Relaxed structures: P4/mmm FePt(001) on Cmcm V2B3(010)

5 cells of FePt(001) on 4 of V2B3(010), with [2-10] along [001]; the film is strained by −0.9% and −2.7% in the plane and +2.0% along its normal. The learned potential PET-MAD placed the film on the substrate, for up to three pairs of terminations. DFT then relaxed up to 6 Å on each side of the interface, with the rest of the substrate held and the rest of the film rigid, and the same atoms of each slab alone.

The interface (48 B, 20 Fe, 20 Pt and 32 V atoms), relaxed in r2SCAN+rVV10:
120
Lattice="5.9362 0 0 0 6.0405 0 0 0 44.8" pbc="T T F"
V 0.743 1.508 6.571
V 3.711 1.508 6.571
V 0.743 4.529 6.571
V 3.711 4.529 6.571
B 2.229 3.015 7.082
B 5.197 3.015 7.082
B 2.229 6.035 7.082
B 5.197 6.035 7.082
B 0.743 -0.001 8.051
B 3.711 -0.001 8.051
B 0.743 3.02 8.051
B 3.711 3.02 8.051
V 2.226 1.511 8.957
V 5.194 1.511 8.957
V 2.226 4.531 8.957
V 5.194 4.531 8.957
B 0.742 3.019 9.783
B 3.71 3.019 9.783
B 0.742 6.04 9.783
B 3.71 6.04 9.783
B 2.226 0 10.641
B 5.194 0 10.641
B 2.226 3.02 10.641
B 5.194 3.02 10.641
V 0.742 1.51 11.502
V 3.71 1.51 11.502
V 0.742 4.53 11.502
V 3.71 4.53 11.502
B 2.226 0 12.365
B 5.194 0 12.365
B 2.226 3.02 12.365
B 5.194 3.02 12.365
B 0.742 0 13.305
B 3.71 0 13.305
B 0.742 3.02 13.305
B 3.71 3.02 13.305
V 2.226 1.51 13.968
V 5.194 1.51 13.968
V 2.226 4.53 13.968
V 5.194 4.53 13.968
V 0.742 0 15.612
V 3.71 0 15.612
V 0.742 3.02 15.612
V 3.71 3.02 15.612
B 2.226 1.51 16.274
B 5.194 1.51 16.274
B 2.226 4.53 16.274
B 5.194 4.53 16.274
B 0.742 1.51 17.215
B 3.71 1.51 17.215
B 0.742 4.53 17.215
B 3.71 4.53 17.215
V 2.226 0 18.078
V 5.194 0 18.078
V 2.226 3.02 18.078
V 5.194 3.02 18.078
B 0.742 1.51 18.937
B 3.71 1.51 18.935
B 0.742 4.53 18.938
B 3.71 4.53 18.94
B 2.228 1.509 19.798
B 5.193 1.511 19.798
B 2.227 4.529 19.808
B 5.194 4.531 19.807
V 3.708 0 20.655
V 0.746 3.021 20.653
V 3.713 3.018 20.655
V 0.74 6.039 20.653
B 2.23 1.494 21.527
B 5.192 1.524 21.527
B 2.227 4.517 21.547
B 5.195 4.543 21.546
B 0.743 1.51 22.41
B 3.711 1.508 22.455
B 0.743 4.529 22.466
B 3.711 4.53 22.481
V 5.17 0.03 23.125
V 2.253 2.987 23.126
V 5.22 3.035 23.122
V 2.201 6.023 23.125
Fe 3.711 4.544 24.944
Fe 1.199 3.397 25.146
Fe 2.554 1.029 25.163
Fe 4.843 2.028 25.165
Fe 0.257 5.724 25.16
Pt 4.297 0.302 26.994
Pt 0.733 1.535 26.953
Pt 3.104 2.763 26.989
Pt 5.458 3.952 27.001
Pt 1.945 5.153 27
Fe 2.51 0.942 28.873
Fe 4.892 2.123 28.872
Fe 1.315 3.336 28.876
Fe 3.702 4.551 28.902
Fe 0.153 5.769 28.875
Pt 4.295 0.323 30.767
Pt 0.733 1.532 30.767
Pt 3.108 2.74 30.767
Pt 5.482 3.948 30.767
Pt 1.921 5.156 30.767
Fe 2.514 0.928 32.658
Fe 4.889 2.136 32.658
Fe 1.327 3.344 32.658
Fe 3.702 4.552 32.658
Fe 0.14 5.76 32.658
Pt 4.295 0.323 34.55
Pt 0.733 1.532 34.55
Pt 3.108 2.74 34.55
Pt 5.482 3.948 34.55
Pt 1.921 5.156 34.55
Fe 2.514 0.928 36.441
Fe 4.889 2.136 36.441
Fe 1.327 3.344 36.441
Fe 3.702 4.552 36.441
Fe 0.14 5.76 36.441
Pt 4.295 0.323 38.332
Pt 0.733 1.532 38.332
Pt 3.108 2.74 38.332
Pt 5.482 3.948 38.332
Pt 1.921 5.156 38.332

The strained slab of P4/mmm FePt(001) alone (20 Fe and 20 Pt atoms), relaxed in r2SCAN+rVV10:
40
Lattice="5.9362 0 0 0 6.0405 0 0 0 26.88" pbc="T T F"
Fe 2.518 0.92 6.833
Fe 4.893 2.128 6.833
Fe 1.331 3.336 6.833
Fe 3.705 4.544 6.833
Fe 0.143 5.752 6.833
Pt 4.299 0.316 8.697
Pt 0.737 1.524 8.697
Pt 3.111 2.732 8.697
Pt 5.486 3.94 8.697
Pt 1.924 5.148 8.697
Fe 2.518 0.92 10.606
Fe 4.892 2.128 10.606
Fe 1.331 3.336 10.606
Fe 3.705 4.544 10.606
Fe 0.143 5.753 10.606
Pt 4.299 0.316 12.494
Pt 0.737 1.524 12.494
Pt 3.111 2.732 12.494
Pt 5.486 3.94 12.494
Pt 1.924 5.148 12.494
Fe 2.518 0.92 14.386
Fe 4.892 2.128 14.386
Fe 1.331 3.336 14.386
Fe 3.705 4.544 14.386
Fe 0.143 5.753 14.386
Pt 4.299 0.316 16.277
Pt 0.737 1.524 16.277
Pt 3.111 2.732 16.277
Pt 5.486 3.94 16.277
Pt 1.924 5.148 16.277
Fe 2.518 0.92 18.168
Fe 4.892 2.128 18.168
Fe 1.331 3.336 18.168
Fe 3.705 4.544 18.168
Fe 0.143 5.753 18.168
Pt 4.299 0.316 20.06
Pt 0.737 1.524 20.06
Pt 3.111 2.732 20.06
Pt 5.486 3.94 20.06
Pt 1.924 5.148 20.06
